Relaxed structures from a DFT study of NO adsorbed on fluorinated rutile TiO2(110), with 5.2 terminal F and 5.2 bridging F per nm²

They can include metastable forms and reference structures, such as a clean host or a free molecule. Learned potentials proposed many of the starting structures, and made any amorphous part.

A slab (F12H12NO73Ti36, net moment 1 μB), relaxed in r2SCAN+rVV10 with the first 54 atoms held:
134
Lattice="10.9719 0 0 3.3121 10.4601 0 0 0 28" pbc="T T F"
H 0.694 0.504 5
H 3.074 2.247 5
H 5.455 3.991 5
H 7.835 5.734 5
H 10.216 7.477 5
H 12.597 9.221 5
H 6.2 1.511 5.433
O 2.484 1.582 5.391
O 4.865 3.325 5.391
H 8.581 3.255 5.433
H 10.962 4.998 5.433
O 7.245 5.068 5.391
H 2.371 6.741 5.433
O 9.626 6.812 5.391
H 4.751 8.485 5.433
O 12.007 8.555 5.391
H 7.132 10.228 5.433
O 3.415 10.299 5.391
O 6.676 0.872 6.001
O 9.057 2.615 6.001
O 11.438 4.358 6.001
O 2.846 6.102 6.001
O 5.227 7.845 6.001
O 7.608 9.588 6.001
Ti 0 0 7.27
Ti 5.486 0 7.27
O 9.032 0.152 7.27
O 4.321 1.591 7.27
Ti 2.381 1.743 7.27
Ti 7.867 1.743 7.27
O 11.413 1.895 7.27
O 6.701 3.335 7.27
Ti 4.761 3.487 7.27
Ti 10.247 3.487 7.27
O 2.821 3.639 7.27
O 9.082 5.078 7.27
Ti 1.656 5.23 7.27
Ti 7.142 5.23 7.27
O 5.202 5.382 7.27
O 11.463 6.821 7.27
Ti 4.037 6.973 7.27
Ti 9.523 6.973 7.27
O 7.583 7.125 7.27
O 2.871 8.565 7.27
Ti 6.417 8.717 7.27
Ti 11.903 8.717 7.27
O 9.963 8.869 7.27
O 5.252 10.308 7.27
O 6.676 0.872 8.538
O 9.057 2.615 8.538
O 11.438 4.358 8.538
O 2.846 6.102 8.538
O 5.227 7.845 8.538
O 7.608 9.588 8.538
O 2.403 1.734 9.288
O 4.786 3.479 9.287
O 7.166 5.221 9.287
O 9.546 6.964 9.288
O 11.923 8.705 9.289
O 3.336 10.451 9.288
O 8.62 0.723 10.531
Ti 6.682 0.858 10.485
O 4.761 1 10.546
O 11.001 2.467 10.533
Ti 9.065 2.599 10.484
O 7.141 2.743 10.546
O 2.41 4.211 10.532
Ti 11.445 4.344 10.484
O 9.522 4.487 10.546
O 4.791 5.954 10.533
Ti 2.855 6.087 10.485
O 11.903 6.23 10.546
O 7.172 7.697 10.533
Ti 5.234 7.831 10.486
O 3.311 7.973 10.546
O 9.551 9.44 10.533
Ti 7.616 9.572 10.486
O 5.692 9.717 10.547
Ti 1.171 0.836 10.565
Ti 3.548 2.577 10.581
Ti 5.926 4.318 10.571
Ti 8.312 6.064 10.564
Ti 10.703 7.816 10.562
Ti 13.078 9.556 10.585
O 2.395 1.74 11.828
O 4.775 3.483 11.827
O 7.158 5.226 11.828
O 9.537 6.968 11.829
O 11.916 8.713 11.828
O 3.324 10.455 11.826
O 6.694 0.858 12.523
O 9.074 2.599 12.521
O 11.458 4.346 12.52
O 2.867 6.089 12.522
O 5.242 7.833 12.523
O 7.626 9.578 12.523
Ti 5.454 0.053 13.709
Ti 7.838 1.789 13.707
Ti 10.219 3.536 13.698
Ti 12.601 5.281 13.705
Ti 4.008 7.024 13.709
Ti 6.386 8.77 13.706
O 9.028 0.167 13.811
O 4.357 1.556 13.779
O 11.409 1.911 13.807
O 6.738 3.298 13.777
O 2.821 3.656 13.809
O 9.12 5.039 13.773
O 5.201 5.398 13.808
O 11.501 6.785 13.774
O 7.581 7.141 13.8
O 2.907 8.528 13.781
O 9.961 8.883 13.808
O 5.287 10.273 13.777
Ti 10.949 0.04 13.902
Ti 2.357 1.785 13.9
Ti 4.742 3.526 13.904
Ti 7.12 5.268 13.875
Ti 9.499 7.018 13.858
Ti 11.884 8.752 13.905
F 6.69 0.866 15.025
F 9.07 2.612 15.025
F 11.451 4.353 15.022
F 2.858 6.095 15.024
F 5.244 7.838 15.023
F 7.62 9.58 15.023
F 9.568 6.916 15.644
F 2.423 1.7 15.658
F 4.808 3.442 15.662
F 7.194 5.187 15.65
F 11.944 8.666 15.664
F 3.355 10.418 15.659
N 9.467 4.988 17.286
O 8.785 5.443 18.041

A slab (F12H12NO73Ti36, net moment 1 μB), relaxed in r2SCAN+rVV10 with the first 54 atoms held:
134
Lattice="10.9719 0 0 3.3121 10.4601 0 0 0 28" pbc="T T F"
H 0.694 0.504 5
H 3.074 2.247 5
H 5.455 3.991 5
H 7.835 5.734 5
H 10.216 7.477 5
H 12.597 9.221 5
H 6.2 1.511 5.433
O 2.484 1.582 5.391
O 4.865 3.325 5.391
H 8.581 3.255 5.433
H 10.962 4.998 5.433
O 7.245 5.068 5.391
H 2.371 6.741 5.433
O 9.626 6.812 5.391
H 4.751 8.485 5.433
O 12.007 8.555 5.391
H 7.132 10.228 5.433
O 3.415 10.299 5.391
O 6.676 0.872 6.001
O 9.057 2.615 6.001
O 11.438 4.358 6.001
O 2.846 6.102 6.001
O 5.227 7.845 6.001
O 7.608 9.588 6.001
Ti 0 0 7.27
Ti 5.486 0 7.27
O 9.032 0.152 7.27
O 4.321 1.591 7.27
Ti 2.381 1.743 7.27
Ti 7.867 1.743 7.27
O 11.413 1.895 7.27
O 6.701 3.335 7.27
Ti 4.761 3.487 7.27
Ti 10.247 3.487 7.27
O 2.821 3.639 7.27
O 9.082 5.078 7.27
Ti 1.656 5.23 7.27
Ti 7.142 5.23 7.27
O 5.202 5.382 7.27
O 11.463 6.821 7.27
Ti 4.037 6.973 7.27
Ti 9.523 6.973 7.27
O 7.583 7.125 7.27
O 2.871 8.565 7.27
Ti 6.417 8.717 7.27
Ti 11.903 8.717 7.27
O 9.963 8.869 7.27
O 5.252 10.308 7.27
O 6.676 0.872 8.538
O 9.057 2.615 8.538
O 11.438 4.358 8.538
O 2.846 6.102 8.538
O 5.227 7.845 8.538
O 7.608 9.588 8.538
O 2.404 1.734 9.288
O 4.785 3.478 9.288
O 7.166 5.221 9.287
O 9.545 6.963 9.289
O 11.925 8.707 9.289
O 3.335 10.451 9.288
O 8.619 0.723 10.532
Ti 6.68 0.856 10.486
O 4.76 1 10.547
O 11 2.467 10.534
Ti 9.061 2.597 10.482
O 7.14 2.743 10.546
O 2.409 4.21 10.532
Ti 11.443 4.342 10.482
O 9.522 4.486 10.548
O 4.79 5.954 10.534
Ti 2.852 6.084 10.486
O 11.902 6.23 10.546
O 7.171 7.696 10.534
Ti 5.231 7.829 10.486
O 3.311 7.973 10.547
O 9.551 9.44 10.534
Ti 7.613 9.57 10.486
O 5.691 9.716 10.547
Ti 1.161 0.829 10.571
Ti 3.539 2.569 10.576
Ti 5.916 4.311 10.575
Ti 8.303 6.056 10.562
Ti 10.692 7.807 10.567
Ti 13.068 9.548 10.581
O 2.394 1.74 11.829
O 4.775 3.483 11.83
O 7.157 5.226 11.829
O 9.538 6.97 11.83
O 11.916 8.713 11.829
O 3.324 10.456 11.829
O 6.692 0.859 12.524
O 9.07 2.597 12.52
O 11.46 4.347 12.52
O 2.865 6.089 12.525
O 5.242 7.833 12.524
O 7.624 9.578 12.524
Ti 5.453 0.051 13.709
Ti 7.834 1.792 13.71
Ti 10.218 3.535 13.688
Ti 12.599 5.284 13.709
Ti 4.008 7.025 13.709
Ti 6.383 8.773 13.709
O 9.027 0.168 13.813
O 4.355 1.557 13.781
O 11.408 1.914 13.805
O 6.736 3.298 13.777
O 2.819 3.657 13.814
O 9.119 5.041 13.768
O 5.201 5.399 13.812
O 11.501 6.787 13.774
O 7.581 7.141 13.805
O 2.906 8.53 13.782
O 9.96 8.884 13.809
O 5.286 10.273 13.779
Ti 10.947 0.041 13.903
Ti 2.356 1.787 13.901
Ti 4.739 3.525 13.906
Ti 7.119 5.27 13.877
Ti 9.496 7.017 13.861
Ti 11.882 8.755 13.905
F 6.688 0.867 15.026
F 9.071 2.618 15.023
F 11.438 4.356 15.025
F 2.857 6.097 15.026
F 5.242 7.839 15.024
F 7.619 9.581 15.024
F 9.574 6.911 15.644
F 2.417 1.701 15.659
F 4.811 3.442 15.664
F 7.207 5.177 15.65
F 11.943 8.665 15.663
F 3.353 10.423 15.661
O 9.459 4.562 17.379
N 9.09 5.544 17.756

A slab (F12H12NO73Ti36, net moment 1 μB), relaxed in r2SCAN+rVV10 with the first 54 atoms held:
134
Lattice="10.9719 0 0 3.3121 10.4601 0 0 0 28" pbc="T T F"
H 0.694 0.504 5
H 3.074 2.247 5
H 5.455 3.991 5
H 7.835 5.734 5
H 10.216 7.477 5
H 12.597 9.221 5
H 6.2 1.511 5.433
O 2.484 1.582 5.391
O 4.865 3.325 5.391
H 8.581 3.255 5.433
H 10.962 4.998 5.433
O 7.245 5.068 5.391
H 2.371 6.741 5.433
O 9.626 6.812 5.391
H 4.751 8.485 5.433
O 12.007 8.555 5.391
H 7.132 10.228 5.433
O 3.415 10.299 5.391
O 6.676 0.872 6.001
O 9.057 2.615 6.001
O 11.438 4.358 6.001
O 2.846 6.102 6.001
O 5.227 7.845 6.001
O 7.608 9.588 6.001
Ti 0 0 7.27
Ti 5.486 0 7.27
O 9.032 0.152 7.27
O 4.321 1.591 7.27
Ti 2.381 1.743 7.27
Ti 7.867 1.743 7.27
O 11.413 1.895 7.27
O 6.701 3.335 7.27
Ti 4.761 3.487 7.27
Ti 10.247 3.487 7.27
O 2.821 3.639 7.27
O 9.082 5.078 7.27
Ti 1.656 5.23 7.27
Ti 7.142 5.23 7.27
O 5.202 5.382 7.27
O 11.463 6.821 7.27
Ti 4.037 6.973 7.27
Ti 9.523 6.973 7.27
O 7.583 7.125 7.27
O 2.871 8.565 7.27
Ti 6.417 8.717 7.27
Ti 11.903 8.717 7.27
O 9.963 8.869 7.27
O 5.252 10.308 7.27
O 6.676 0.872 8.538
O 9.057 2.615 8.538
O 11.438 4.358 8.538
O 2.846 6.102 8.538
O 5.227 7.845 8.538
O 7.608 9.588 8.538
O 2.405 1.735 9.287
O 4.783 3.477 9.288
O 7.164 5.221 9.289
O 9.546 6.964 9.288
O 11.926 8.708 9.288
O 3.336 10.452 9.287
O 8.62 0.723 10.533
Ti 6.682 0.854 10.486
O 4.76 1 10.547
O 11 2.466 10.533
Ti 9.061 2.598 10.486
O 7.14 2.743 10.546
O 2.409 4.21 10.533
Ti 11.442 4.341 10.484
O 9.521 4.486 10.546
O 4.789 5.953 10.533
Ti 2.851 6.085 10.484
O 11.902 6.229 10.547
O 7.17 7.697 10.533
Ti 5.232 7.828 10.486
O 3.311 7.973 10.546
O 9.551 9.44 10.534
Ti 7.611 9.572 10.486
O 5.691 9.717 10.547
Ti 1.154 0.824 10.57
Ti 3.545 2.574 10.559
Ti 5.93 4.321 10.574
Ti 8.306 6.06 10.578
Ti 10.683 7.802 10.571
Ti 13.061 9.542 10.58
O 2.396 1.741 11.83
O 4.775 3.483 11.829
O 7.154 5.226 11.829
O 9.535 6.968 11.828
O 11.917 8.712 11.83
O 3.326 10.456 11.829
O 6.696 0.859 12.523
O 9.073 2.602 12.523
O 11.452 4.346 12.521
O 2.864 6.092 12.522
O 5.244 7.833 12.524
O 7.624 9.574 12.523
Ti 5.455 0.051 13.706
Ti 7.837 1.791 13.71
Ti 10.215 3.537 13.706
Ti 12.595 5.283 13.699
Ti 4.008 7.025 13.708
Ti 6.39 8.765 13.71
O 9.03 0.168 13.813
O 4.357 1.556 13.772
O 11.411 1.912 13.805
O 6.737 3.299 13.78
O 2.818 3.655 13.804
O 9.116 5.041 13.779
O 5.199 5.398 13.808
O 11.498 6.786 13.776
O 7.579 7.142 13.812
O 2.908 8.53 13.782
O 9.96 8.885 13.81
O 5.287 10.273 13.779
Ti 10.951 0.037 13.906
Ti 2.356 1.782 13.86
Ti 4.739 3.527 13.875
Ti 7.121 5.267 13.906
Ti 9.499 7.014 13.901
Ti 11.88 8.757 13.903
F 6.686 0.867 15.024
F 9.072 2.609 15.024
F 11.451 4.353 15.023
F 2.858 6.092 15.025
F 5.239 7.839 15.025
F 7.62 9.586 15.024
F 2.428 1.708 15.647
F 4.795 3.442 15.651
F 7.18 5.186 15.664
F 9.571 6.922 15.658
F 11.949 8.665 15.661
F 3.358 10.423 15.665
N 2.515 3.664 17.268
O 3.184 3.223 18.044

A slab (F12H12NO73Ti36, net moment 1 μB), relaxed in r2SCAN+rVV10 with the first 54 atoms held:
134
Lattice="10.9719 0 0 3.3121 10.4601 0 0 0 28" pbc="T T F"
H 0.694 0.504 5
H 3.074 2.247 5
H 5.455 3.991 5
H 7.835 5.734 5
H 10.216 7.477 5
H 12.597 9.221 5
H 6.2 1.511 5.433
O 2.484 1.582 5.391
O 4.865 3.325 5.391
H 8.581 3.255 5.433
H 10.962 4.998 5.433
O 7.245 5.068 5.391
H 2.371 6.741 5.433
O 9.626 6.812 5.391
H 4.751 8.485 5.433
O 12.007 8.555 5.391
H 7.132 10.228 5.433
O 3.415 10.299 5.391
O 6.676 0.872 6.001
O 9.057 2.615 6.001
O 11.438 4.358 6.001
O 2.846 6.102 6.001
O 5.227 7.845 6.001
O 7.608 9.588 6.001
Ti 0 0 7.27
Ti 5.486 0 7.27
O 9.032 0.152 7.27
O 4.321 1.591 7.27
Ti 2.381 1.743 7.27
Ti 7.867 1.743 7.27
O 11.413 1.895 7.27
O 6.701 3.335 7.27
Ti 4.761 3.487 7.27
Ti 10.247 3.487 7.27
O 2.821 3.639 7.27
O 9.082 5.078 7.27
Ti 1.656 5.23 7.27
Ti 7.142 5.23 7.27
O 5.202 5.382 7.27
O 11.463 6.821 7.27
Ti 4.037 6.973 7.27
Ti 9.523 6.973 7.27
O 7.583 7.125 7.27
O 2.871 8.565 7.27
Ti 6.417 8.717 7.27
Ti 11.903 8.717 7.27
O 9.963 8.869 7.27
O 5.252 10.308 7.27
O 6.676 0.872 8.538
O 9.057 2.615 8.538
O 11.438 4.358 8.538
O 2.846 6.102 8.538
O 5.227 7.845 8.538
O 7.608 9.588 8.538
O 2.4 1.732 9.288
O 4.783 3.477 9.289
O 7.162 5.219 9.288
O 9.542 6.962 9.288
O 11.923 8.705 9.288
O 3.333 10.45 9.288
O 8.623 0.726 10.532
Ti 6.698 0.866 10.485
O 4.764 1.003 10.546
O 11.004 2.47 10.534
Ti 9.078 2.611 10.483
O 7.144 2.746 10.546
O 2.414 4.214 10.532
Ti 11.461 4.354 10.483
O 9.525 4.489 10.547
O 4.794 5.957 10.533
Ti 2.867 6.1 10.486
O 11.906 6.233 10.545
O 7.174 7.699 10.534
Ti 5.25 7.84 10.486
O 3.315 7.976 10.546
O 9.554 9.443 10.534
Ti 7.629 9.585 10.486
O 5.695 9.72 10.547
Ti 1.255 0.898 10.568
Ti 3.633 2.639 10.584
Ti 6.009 4.379 10.562
Ti 8.401 6.129 10.565
Ti 10.783 7.875 10.574
Ti 13.161 9.616 10.577
O 2.397 1.742 11.828
O 4.777 3.484 11.829
O 7.156 5.226 11.829
O 9.538 6.969 11.829
O 11.918 8.715 11.83
O 3.327 10.458 11.829
O 6.694 0.859 12.524
O 9.073 2.6 12.52
O 11.463 4.351 12.52
O 2.865 6.093 12.524
O 5.244 7.837 12.523
O 7.627 9.581 12.524
Ti 5.456 0.054 13.711
Ti 7.836 1.796 13.707
Ti 10.222 3.541 13.687
Ti 12.604 5.286 13.71
Ti 4.009 7.031 13.709
Ti 6.387 8.776 13.708
O 9.029 0.171 13.812
O 4.356 1.558 13.783
O 11.41 1.916 13.804
O 6.737 3.299 13.775
O 2.821 3.659 13.812
O 9.119 5.041 13.768
O 5.201 5.401 13.806
O 11.5 6.788 13.779
O 7.582 7.144 13.802
O 2.907 8.532 13.781
O 9.96 8.884 13.815
O 5.288 10.276 13.779
Ti 10.951 0.047 13.899
Ti 2.361 1.79 13.902
Ti 4.745 3.53 13.905
Ti 7.119 5.28 13.858
Ti 9.505 7.018 13.885
Ti 11.885 8.761 13.906
F 6.691 0.87 15.026
F 9.071 2.623 15.027
F 11.445 4.354 15.022
F 2.861 6.099 15.025
F 5.243 7.841 15.023
F 7.62 9.583 15.024
F 7.197 5.182 15.641
F 2.417 1.705 15.66
F 4.813 3.446 15.663
F 9.563 6.899 15.654
F 11.945 8.671 15.664
F 3.354 10.425 15.658
O 9.527 4.649 17.348
N 8.522 4.227 17.587

A slab (F12H12NO73Ti36, net moment 1 μB), relaxed in r2SCAN+rVV10 with the first 54 atoms held:
134
Lattice="10.9719 0 0 3.3121 10.4601 0 0 0 28" pbc="T T F"
H 0.694 0.504 5
H 3.074 2.247 5
H 5.455 3.991 5
H 7.835 5.734 5
H 10.216 7.477 5
H 12.597 9.221 5
H 6.2 1.511 5.433
O 2.484 1.582 5.391
O 4.865 3.325 5.391
H 8.581 3.255 5.433
H 10.962 4.998 5.433
O 7.245 5.068 5.391
H 2.371 6.741 5.433
O 9.626 6.812 5.391
H 4.751 8.485 5.433
O 12.007 8.555 5.391
H 7.132 10.228 5.433
O 3.415 10.299 5.391
O 6.676 0.872 6.001
O 9.057 2.615 6.001
O 11.438 4.358 6.001
O 2.846 6.102 6.001
O 5.227 7.845 6.001
O 7.608 9.588 6.001
Ti 0 0 7.27
Ti 5.486 0 7.27
O 9.032 0.152 7.27
O 4.321 1.591 7.27
Ti 2.381 1.743 7.27
Ti 7.867 1.743 7.27
O 11.413 1.895 7.27
O 6.701 3.335 7.27
Ti 4.761 3.487 7.27
Ti 10.247 3.487 7.27
O 2.821 3.639 7.27
O 9.082 5.078 7.27
Ti 1.656 5.23 7.27
Ti 7.142 5.23 7.27
O 5.202 5.382 7.27
O 11.463 6.821 7.27
Ti 4.037 6.973 7.27
Ti 9.523 6.973 7.27
O 7.583 7.125 7.27
O 2.871 8.565 7.27
Ti 6.417 8.717 7.27
Ti 11.903 8.717 7.27
O 9.963 8.869 7.27
O 5.252 10.308 7.27
O 6.676 0.872 8.538
O 9.057 2.615 8.538
O 11.438 4.358 8.538
O 2.846 6.102 8.538
O 5.227 7.845 8.538
O 7.608 9.588 8.538
O 2.405 1.735 9.288
O 4.786 3.478 9.287
O 7.165 5.221 9.288
O 9.544 6.963 9.289
O 11.927 8.708 9.287
O 3.335 10.45 9.288
O 8.62 0.722 10.533
Ti 6.682 0.855 10.486
O 4.761 0.999 10.548
O 11.001 2.465 10.533
Ti 9.061 2.599 10.486
O 7.141 2.742 10.548
O 2.409 4.209 10.532
Ti 11.444 4.34 10.486
O 9.521 4.485 10.547
O 4.79 5.953 10.534
Ti 2.849 6.086 10.482
O 11.902 6.228 10.546
O 7.171 7.696 10.532
Ti 5.233 7.828 10.483
O 3.311 7.972 10.548
O 9.551 9.439 10.532
Ti 7.613 9.573 10.485
O 5.693 9.716 10.546
Ti 1.16 0.825 10.577
Ti 3.537 2.567 10.576
Ti 5.919 4.313 10.565
Ti 8.311 6.062 10.563
Ti 10.687 7.803 10.583
Ti 13.065 9.544 10.569
O 2.398 1.735 11.83
O 4.778 3.48 11.829
O 7.16 5.223 11.829
O 9.539 6.965 11.829
O 11.919 8.707 11.828
O 3.329 10.452 11.829
O 6.697 0.851 12.524
O 9.08 2.595 12.523
O 11.459 4.338 12.524
O 2.861 6.08 12.52
O 5.251 7.832 12.52
O 7.63 9.572 12.525
Ti 7.933 1.662 13.709
Ti 10.31 3.407 13.709
Ti 1.716 5.152 13.711
Ti 4.098 6.897 13.687
Ti 6.484 8.642 13.708
Ti 8.863 10.384 13.712
O 9.033 0.162 13.787
O 4.361 1.553 13.808
O 11.414 1.905 13.789
O 6.739 3.294 13.795
O 2.821 3.65 13.787
O 9.121 5.037 13.799
O 5.202 5.397 13.777
O 11.5 6.779 13.805
O 7.585 7.139 13.782
O 2.912 8.522 13.797
O 9.965 8.88 13.791
O 5.293 10.267 13.805
Ti 2.435 1.678 13.906
Ti 4.816 3.421 13.886
Ti 7.201 5.159 13.858
Ti 9.576 6.909 13.905
Ti 11.96 8.648 13.902
Ti 3.37 10.392 13.899
F 6.697 0.858 15.025
F 9.075 2.599 15.024
F 11.457 4.341 15.026
F 2.872 6.087 15.023
F 5.248 7.818 15.027
F 7.627 9.57 15.027
F 7.134 5.247 15.642
F 0.003 0.003 15.659
F 2.383 1.758 15.665
F 4.766 3.53 15.655
F 9.515 6.982 15.664
F 11.913 8.723 15.661
O 4.803 5.786 17.344
N 5.807 6.209 17.584
